Relaxed structures from a DFT study of Co on Ti's site in TiO2 (I41/amd)

They can include metastable forms and reference structures, such as a clean host or a free molecule. Learned potentials proposed many of the starting structures, and made any amorphous part.

A periodic cell (CoO108Ti53, charge -1, net moment 4 μB), relaxed in r2SCAN:
162
Lattice="-3.7774 7.5549 9.5809 -7.5549 3.7774 -9.5809 -13.221 -1.8887 4.7904" pbc="T T T"
Ti -9.448 3.763 -7.192
O -11.334 3.78 -6.781
O -7.554 3.783 -6.775
O -13.223 3.768 -5.203
O -9.443 3.766 -5.2
Ti -15.111 3.779 -4.79
Ti -11.333 3.78 -4.786
Ti -7.56 3.779 -4.793
O -18.866 1.895 -4.371
O -15.109 1.888 -4.382
O -11.333 1.879 -4.387
O -7.552 1.887 -4.382
O -3.776 1.892 -4.378
O -11.331 5.651 -4.396
O -7.557 5.665 -4.38
O -18.892 3.783 -2.798
O -15.119 3.775 -2.806
O -11.334 3.765 -2.814
O -7.554 3.776 -2.805
O -11.351 7.507 -2.819
Ti -18.884 1.89 -2.393
Ti -15.106 1.887 -2.395
Ti -11.334 1.898 -2.4
Ti -7.553 1.886 -2.396
Ti -3.773 1.888 -2.392
Ti -15.106 5.665 -2.392
Ti -11.334 5.694 -2.396
Ti -7.556 5.664 -2.394
O -16.999 1.893 -1.981
O -13.224 1.889 -1.991
O -9.443 1.886 -1.987
O -5.667 1.89 -1.985
O -13.228 5.644 -1.98
O -17.001 5.669 -1.983
O -9.441 5.656 -1.98
O -18.887 1.89 -0.404
O -15.111 1.895 -0.409
O -11.332 1.898 -0.412
O -7.556 1.887 -0.41
O -3.781 1.886 -0.405
O -18.891 5.666 -0.405
O -15.114 5.668 -0.406
O -11.331 5.675 -0.404
O -7.553 5.66 -0.407
O -11.316 9.443 -0.327
Ti -17.001 1.891 0.003
Ti -13.222 1.89 0.007
Ti -9.448 1.889 -0.002
Ti -5.668 1.888 0.001
Ti -1.889 1.889 0.005
Ti -20.786 5.671 0.001
Ti -17.002 5.672 0.001
Ti -13.223 5.67 0.004
Ti -9.448 5.668 0.002
Ti -5.67 5.668 0.003
Ti -13.169 9.444 -0.026
Ti -9.479 9.445 0.013
O -13.217 0.016 0.396
O -9.444 0.001 0.409
O -5.665 -0.002 0.407
O -1.895 0.003 0.411
O -16.998 3.78 0.411
O -13.22 3.786 0.408
O -9.441 3.777 0.412
O -5.665 3.776 0.409
O -9.421 7.549 0.42
O -16.997 7.557 0.407
O -13.228 7.555 0.412
O -17.006 1.893 1.988
O -13.224 1.902 1.979
O -9.444 1.888 1.985
O -5.673 1.886 1.985
O -1.889 1.89 1.989
O -20.784 5.666 1.987
O -17.003 5.669 1.986
O -13.22 5.669 1.988
O -9.45 5.662 1.992
O -5.672 5.665 1.986
O -16.996 9.443 1.986
O -13.218 9.444 1.994
O -9.442 9.444 2.001
Ti -13.221 -0.028 2.395
Ti -9.445 -0.003 2.396
Ti -5.664 -0.01 2.393
Ti -16.997 3.78 2.397
Ti -13.22 3.769 2.393
Ti -9.44 3.774 2.398
Ti -5.66 3.773 2.397
Ti -20.784 7.556 2.402
Ti -16.999 7.56 2.397
Ti -13.222 7.559 2.391
Ti -9.435 7.552 2.4
O -15.116 0.026 2.812
O -11.33 0.014 2.811
O -7.556 -0.001 2.803
O -18.889 3.783 2.805
O -15.112 3.784 2.806
O -11.332 3.778 2.809
O -7.557 3.78 2.806
O -3.782 3.779 2.797
O -7.555 7.55 2.809
O -22.668 7.557 2.817
O -18.889 7.559 2.8
O -15.11 7.555 2.804
O -11.331 7.555 2.808
O -13.22 -0.008 4.388
O -9.442 0.002 4.382
O -17 3.774 4.383
O -13.222 3.774 4.385
O -9.443 3.775 4.386
O -5.669 3.765 4.378
O -13.222 7.55 4.383
O -20.774 7.553 4.375
O -17.001 7.551 4.378
O -9.442 7.55 4.388
Ti -11.335 0.004 4.793
Ti -15.112 3.78 4.796
Ti -11.337 3.782 4.793
Ti -7.558 3.783 4.796
Ti -3.788 3.781 4.812
Ti -18.905 7.555 4.786
Ti -15.117 7.554 4.791
Ti -11.34 7.553 4.788
Ti -7.557 7.552 4.795
O -15.11 1.889 5.202
O -11.331 1.89 5.204
O -7.552 1.887 5.201
O -18.886 5.665 5.199
O -15.109 5.663 5.199
O -11.328 5.665 5.2
O -7.536 5.666 5.199
O -3.78 5.667 5.182
O -15.112 3.777 6.778
O -11.336 3.779 6.779
O -7.552 3.774 6.778
O -18.898 7.555 6.775
O -15.113 7.552 6.775
O -11.334 7.555 6.778
O -7.549 7.559 6.779
Co -3.702 5.667 7.142
Ti -15.12 1.885 7.189
Ti -11.335 1.89 7.191
Ti -18.875 5.666 7.189
Ti -15.108 5.669 7.192
Ti -11.308 5.666 7.196
Ti -7.481 5.666 7.201
O -13.224 1.894 7.598
O -17.001 5.667 7.588
O -13.221 5.667 7.597
O -9.44 5.668 7.595
O -5.65 5.666 7.601
O -15.114 1.883 9.173
O -18.888 5.678 9.17
O -15.112 5.67 9.172
O -11.331 5.665 9.173
O -7.547 5.666 9.169
Ti -17.005 5.668 9.6
Ti -13.221 5.666 9.572
Ti -9.423 5.666 9.56
O -13.226 3.778 9.988
O -17.018 5.715 11.553
O -13.229 5.668 11.568

A periodic cell (CoO108Ti53, charge -2, net moment 3 μB), relaxed in r2SCAN:
162
Lattice="-3.7774 7.5549 9.5809 -7.5549 3.7774 -9.5809 -13.221 -1.8887 4.7904" pbc="T T T"
Ti -9.45 3.759 -7.193
O -11.336 3.79 -6.784
O -7.553 3.775 -6.781
O -13.224 3.762 -5.203
O -9.441 3.763 -5.203
Ti -15.111 3.778 -4.79
Ti -11.332 3.797 -4.786
Ti -7.557 3.779 -4.798
O -18.864 1.893 -4.378
O -15.095 1.891 -4.377
O -11.326 1.877 -4.388
O -7.55 1.885 -4.384
O -3.78 1.894 -4.381
O -11.336 5.641 -4.407
O -7.559 5.66 -4.384
O -18.897 3.779 -2.803
O -15.118 3.779 -2.804
O -11.331 3.762 -2.816
O -7.549 3.772 -2.809
O -11.302 7.499 -2.836
Ti -18.883 1.873 -2.403
Ti -15.103 1.888 -2.395
Ti -11.332 1.905 -2.408
Ti -7.554 1.885 -2.4
Ti -3.775 1.886 -2.395
Ti -15.109 5.669 -2.393
Ti -11.331 5.709 -2.416
Ti -7.553 5.664 -2.395
O -16.998 1.9 -1.984
O -13.222 1.889 -1.994
O -9.441 1.887 -1.989
O -5.669 1.889 -1.986
O -9.432 5.646 -1.982
O -17.005 5.661 -1.981
O -13.229 5.664 -1.987
O -18.887 1.889 -0.409
O -15.112 1.904 -0.41
O -11.329 1.907 -0.414
O -7.557 1.892 -0.412
O -3.783 1.89 -0.408
O -18.892 5.661 -0.407
O -15.116 5.671 -0.408
O -11.331 5.682 -0.409
O -7.549 5.669 -0.406
O -11.338 9.466 -0.285
Ti -17 1.892 -0.002
Ti -13.219 1.879 0.005
Ti -9.449 1.891 -0.001
Ti -5.67 1.889 0.003
Ti -1.884 1.886 0.002
Ti -20.782 5.673 0.004
Ti -17.002 5.671 0.002
Ti -13.216 5.668 -0.001
Ti -9.451 5.672 -0.003
Ti -5.669 5.668 0.009
Ti -13.19 9.441 -0.023
Ti -9.493 9.443 -0.032
O -13.222 0.031 0.385
O -9.449 0.006 0.409
O -5.682 0.002 0.411
O -1.92 0.004 0.412
O -17.002 3.779 0.413
O -13.222 3.794 0.404
O -9.439 3.781 0.408
O -5.668 3.776 0.41
O -17.017 7.55 0.415
O -13.239 7.555 0.414
O -9.429 7.553 0.414
O -17 1.891 1.987
O -13.219 1.91 1.975
O -9.439 1.895 1.982
O -5.679 1.888 1.985
O -1.876 1.888 1.985
O -20.756 5.654 1.983
O -16.998 5.663 1.991
O -13.215 5.67 1.987
O -9.451 5.666 1.986
O -5.665 5.664 1.992
O -17 9.444 1.995
O -13.234 9.444 2.006
O -9.428 9.444 2.007
Ti -13.222 -0.035 2.378
Ti -9.447 -0.001 2.394
Ti -5.666 -0.008 2.396
Ti -16.995 3.776 2.401
Ti -13.219 3.769 2.387
Ti -9.437 3.784 2.395
Ti -5.651 3.772 2.404
Ti -20.819 7.552 2.417
Ti -17.015 7.554 2.409
Ti -13.229 7.557 2.393
Ti -9.435 7.567 2.393
O -15.116 0.011 2.806
O -11.325 0.028 2.811
O -7.557 0.007 2.805
O -18.883 3.771 2.81
O -15.109 3.783 2.807
O -11.331 3.782 2.806
O -7.557 3.786 2.805
O -3.779 3.761 2.785
O -22.609 7.524 2.838
O -15.108 7.55 2.806
O -7.555 7.541 2.806
O -18.872 7.553 2.817
O -11.329 7.56 2.804
O -13.222 -0.016 4.385
O -9.441 -0.004 4.384
O -16.995 3.772 4.386
O -13.219 3.772 4.384
O -9.444 3.774 4.382
O -5.671 3.754 4.379
O -16.987 7.548 4.389
O -13.215 7.546 4.383
O -20.751 7.558 4.408
O -9.441 7.552 4.384
Ti -11.338 -0.002 4.789
Ti -15.107 3.78 4.799
Ti -11.335 3.779 4.791
Ti -7.554 3.782 4.793
Ti -3.777 3.826 4.823
Ti -7.553 7.55 4.79
Ti -18.907 7.554 4.788
Ti -15.115 7.559 4.791
Ti -11.336 7.551 4.783
O -3.801 5.671 5.076
O -15.107 1.886 5.198
O -11.329 1.888 5.2
O -7.551 1.885 5.198
O -18.874 5.663 5.204
O -15.102 5.66 5.199
O -11.327 5.663 5.198
O -7.539 5.666 5.197
O -15.116 3.774 6.778
O -11.337 3.775 6.776
O -7.584 3.769 6.772
O -18.901 7.558 6.786
O -15.105 7.552 6.776
O -11.338 7.554 6.775
O -7.566 7.561 6.776
Ti -15.122 1.88 7.189
Ti -11.339 1.881 7.187
Ti -18.869 5.672 7.194
Ti -15.112 5.673 7.189
Ti -11.324 5.663 7.195
Ti -7.52 5.667 7.204
Co -3.786 5.674 7.186
O -13.222 1.895 7.596
O -5.728 5.638 7.626
O -17 5.679 7.576
O -13.226 5.66 7.595
O -9.465 5.663 7.607
O -15.109 1.873 9.169
O -18.892 5.696 9.17
O -15.11 5.683 9.168
O -11.35 5.666 9.178
O -7.586 5.667 9.197
Ti -16.996 5.634 9.605
Ti -13.223 5.661 9.583
Ti -9.434 5.664 9.577
O -13.237 3.775 9.991
O -16.971 5.727 11.537
O -13.22 5.673 11.569
